Relaxed surfaces of Be2GeSiN4 (I-4)

Miller indices refer to the conventional cell with roughly a = 4.1 Å, c = 8.2 Å. A slab's termination, or an adsorbate's site, needn't be the most stable one. Unless it was free, the lattice is the bulk crystal's, which may come from another functional.

A (110) slab (8 Be, 4 Ge, 16 N and 4 Si atoms), relaxed in r2SCAN with the first 16 atoms held:
32
Lattice="5.0547 0 0 -1.7049 4.7585 0 0 0 24.1553" pbc="T T F"
Be 2.527 0 9.912
Si -0.852 2.379 9.912
N 0.788 2.981 9.86
N 4.189 0.632 9.965
N 3.419 2.995 11.349
Be 0 0 11.367
N 1.683 0.53 11.386
Ge 1.675 2.379 11.367
Si 2.527 0 12.822
N 4.168 0.601 12.769
Be -0.852 2.379 12.822
N 0.81 3.011 12.875
Ge 0 0 14.277
N 1.744 0.616 14.258
Be 1.675 2.379 14.277
N 3.358 2.909 14.296
N 4.128 0.647 6.977
N 0.743 3 7.005
Be -0.687 2.278 7.209
Si 0.972 4.601 7.214
N 1.722 0.646 8.402
Be 1.676 2.377 8.359
Ge -1.696 4.75 8.428
N 3.351 2.908 8.466
N 0.763 3.008 15.721
N 4.182 0.632 15.811
Si 4.194 2.378 15.763
Be 0.829 4.751 15.813
Ge 1.79 2.212 17.025
Be -1.549 4.657 16.983
N 3.37 3.026 17.132
N 1.625 0.497 17.225

A (100) slab (10 Be, 5 Ge, 20 N and 5 Si atoms), relaxed in r2SCAN:
40
Lattice="4.1149 0 0 0 8.2666 0 0 0 24.1391" pbc="T T F"
N 1.586 0.419 7.216
N 2.461 7.768 7.224
Ge 0.042 4.221 7.629
Si 1.803 6.095 8.013
Be 4.095 8.243 7.982
Be 2.071 1.92 8.091
N 1.096 3.045 8.91
N 3.041 5.269 8.932
N 3.204 1.097 8.995
N 0.874 7.18 9.049
Be 2.084 4.149 9.921
Si 0.052 2.143 9.993
Be 4.056 6.185 10.031
Ge 2.045 8.263 10.053
N 3.082 3.103 10.958
N 1.081 5.197 11.005
N 0.996 1.125 11.071
N 3.1 7.207 11.119
Be 0 0.036 12.07
Be 2.057 2.108 12.07
Ge 0 4.153 12.07
Si 2.057 6.183 12.07
N 1.015 7.207 13.02
N 3.119 1.125 13.068
N 3.034 5.197 13.134
N 1.033 3.103 13.181
Si 4.063 2.143 14.146
Be 0.059 6.185 14.108
Ge 2.07 8.263 14.086
Be 2.031 4.149 14.218
N 0.911 1.097 15.144
N 3.241 7.18 15.09
N 3.019 3.045 15.229
N 1.074 5.269 15.207
Be 2.044 1.92 16.048
Si 2.312 6.095 16.126
Be 0.02 8.243 16.157
Ge 4.073 4.221 16.51
N 2.529 0.419 16.923
N 1.654 7.768 16.915

A (102) slab (16 Be, 8 Ge, 32 N and 8 Si atoms), relaxed in r2SCAN with the first 32 atoms held:
64
Lattice="4.1149 0 0 0 11.6647 0 0 0 24.2131" pbc="T T F"
Ge 0 0.026 9.929
N 1.079 1.528 9.939
Be 0 2.942 9.929
N 1.005 4.409 9.866
Be 0 5.858 9.929
Si 0 8.775 9.929
N 1.053 10.17 9.938
N 0.978 7.326 9.973
N 3.062 8.79 11.324
N 3.036 0.042 11.431
Si 2.057 1.491 11.387
N 3.11 2.886 11.396
Ge 2.057 4.407 11.387
N 3.137 5.909 11.397
Be 2.057 7.323 11.387
Be 2.057 10.239 11.387
Be 0 0.039 12.845
N 1.005 1.506 12.782
Be 0 2.955 12.845
Si 0 5.871 12.845
Ge 0 8.788 12.845
N 0.978 4.423 12.889
N 1.053 7.267 12.854
N 1.079 10.29 12.855
N 3.062 5.886 14.24
Ge 2.057 1.504 14.303
N 3.137 3.006 14.313
Be 2.057 4.42 14.303
Be 2.057 7.336 14.303
N 3.036 8.804 14.347
Si 2.057 10.252 14.303
N 3.11 11.648 14.312
N 0.994 1.402 6.936
N 1.029 4.465 7.036
N 0.88 7.323 6.998
N 0.999 10.194 7.018
Ge 0.159 2.936 7.186
Be 0.171 5.925 7.238
Be 0.207 8.772 7.207
Si 0.208 11.59 7.203
N 3.045 0.057 8.37
Si 2.046 4.438 8.446
Ge 2.031 7.345 8.362
Be 2.078 10.198 8.38
Be 2.083 1.474 8.465
N 2.983 2.939 8.466
N 3.09 5.795 8.457
N 3.13 8.841 8.48
N 0.99 10.25 15.725
Be 0.011 0.078 15.825
N 0.981 1.501 15.821
N 1.047 4.353 15.776
Ge 4.108 5.828 15.789
N 1.002 7.403 15.814
Be 0.022 8.83 15.761
Si 4.093 2.94 15.851
Be 2.272 1.572 17.033
Be 2.227 4.339 16.989
Si 2.235 7.358 16.986
N 3.034 2.986 17.137
Ge 2.248 10.367 17.093
N 2.929 5.873 17.224
N 3.117 0.175 17.279
N 3.061 8.765 17.293

A (112) slab (20 Be, 10 Ge, 40 N and 10 Si atoms), relaxed in r2SCAN with the first 32 atoms held:
80
Lattice="7.7081 0 0 1.0787 7.6323 0 0 0 25.7963" pbc="T T F"
Be 4.972 0.931 11.093
Be 2.216 1.885 11.093
Si 7.169 2.839 11.093
Ge 4.413 3.794 11.093
Be 1.657 4.748 11.093
Be 6.61 5.702 11.093
Si 3.854 6.656 11.093
Ge 1.098 7.61 11.093
N 1.098 3.144 11.622
N 5.492 6.96 11.622
N 1.739 0.296 11.694
N 6.598 1.306 11.709
N 3.842 2.152 11.725
N 6.133 4.113 11.694
N 3.284 5.122 11.709
N 8.236 5.968 11.725
Be 1.677 0.288 13.472
Be 6.629 1.242 13.472
Si 3.874 2.196 13.472
Ge 1.118 3.15 13.472
Be 6.07 4.104 13.472
Be 3.315 5.058 13.472
Si 8.267 6.012 13.472
Ge 5.511 6.966 13.472
N 5.512 2.5 14.002
N 2.197 6.317 14.002
N 3.303 0.663 14.088
N 0.547 1.508 14.104
N 2.838 3.469 14.073
N 7.697 4.479 14.088
N 4.941 5.324 14.104
N 7.231 7.285 14.073
N 3.084 3.137 5.877
N 2.912 3.735 6.819
N 5.604 6.985 7.523
Ge 7.652 4.403 8.338
Ge 3.44 0.493 8.543
Si 2.781 3.515 8.736
Be 5.087 5.671 8.697
Si 6.921 7.236 8.714
Be 0.513 1.528 8.92
N 2.179 1.896 8.958
Be 2.148 6.289 9.006
Be 5.553 2.502 9.066
N 4.435 3.766 9.146
N 8.721 7.564 9.075
N 7.161 2.747 9.339
N 1.72 4.722 9.263
N 5.025 1.011 9.41
N 6.632 5.682 9.417
N 3.739 6.624 9.358
Be 3.343 0.605 15.932
Si 0.594 1.549 15.877
Ge 5.506 2.467 15.873
Be 2.783 3.476 15.865
Be 7.719 4.445 15.897
Si 5.02 5.367 15.865
Ge 2.228 6.324 15.862
Be 7.124 7.251 15.904
N 2.203 1.858 16.433
N 7.255 2.835 16.441
N 6.627 5.655 16.388
N 3.945 6.638 16.438
N 0.019 0.018 16.468
N 4.943 0.842 16.471
N 4.421 3.835 16.455
N 1.65 4.675 16.472
Be 7.063 2.594 18.084
Be 4.238 3.783 18.23
Si 1.814 4.971 18.233
Be 4.144 6.352 18.166
Be 8.414 7.564 18.163
Si 4.962 0.892 18.32
Ge 2.211 2.377 18.293
Ge 6.611 5.506 18.425
N 6.588 1.259 18.684
N 3.931 2.219 18.742
N 3.372 5.053 18.748
N 8.361 6.034 18.773
N 5.496 6.963 18.76
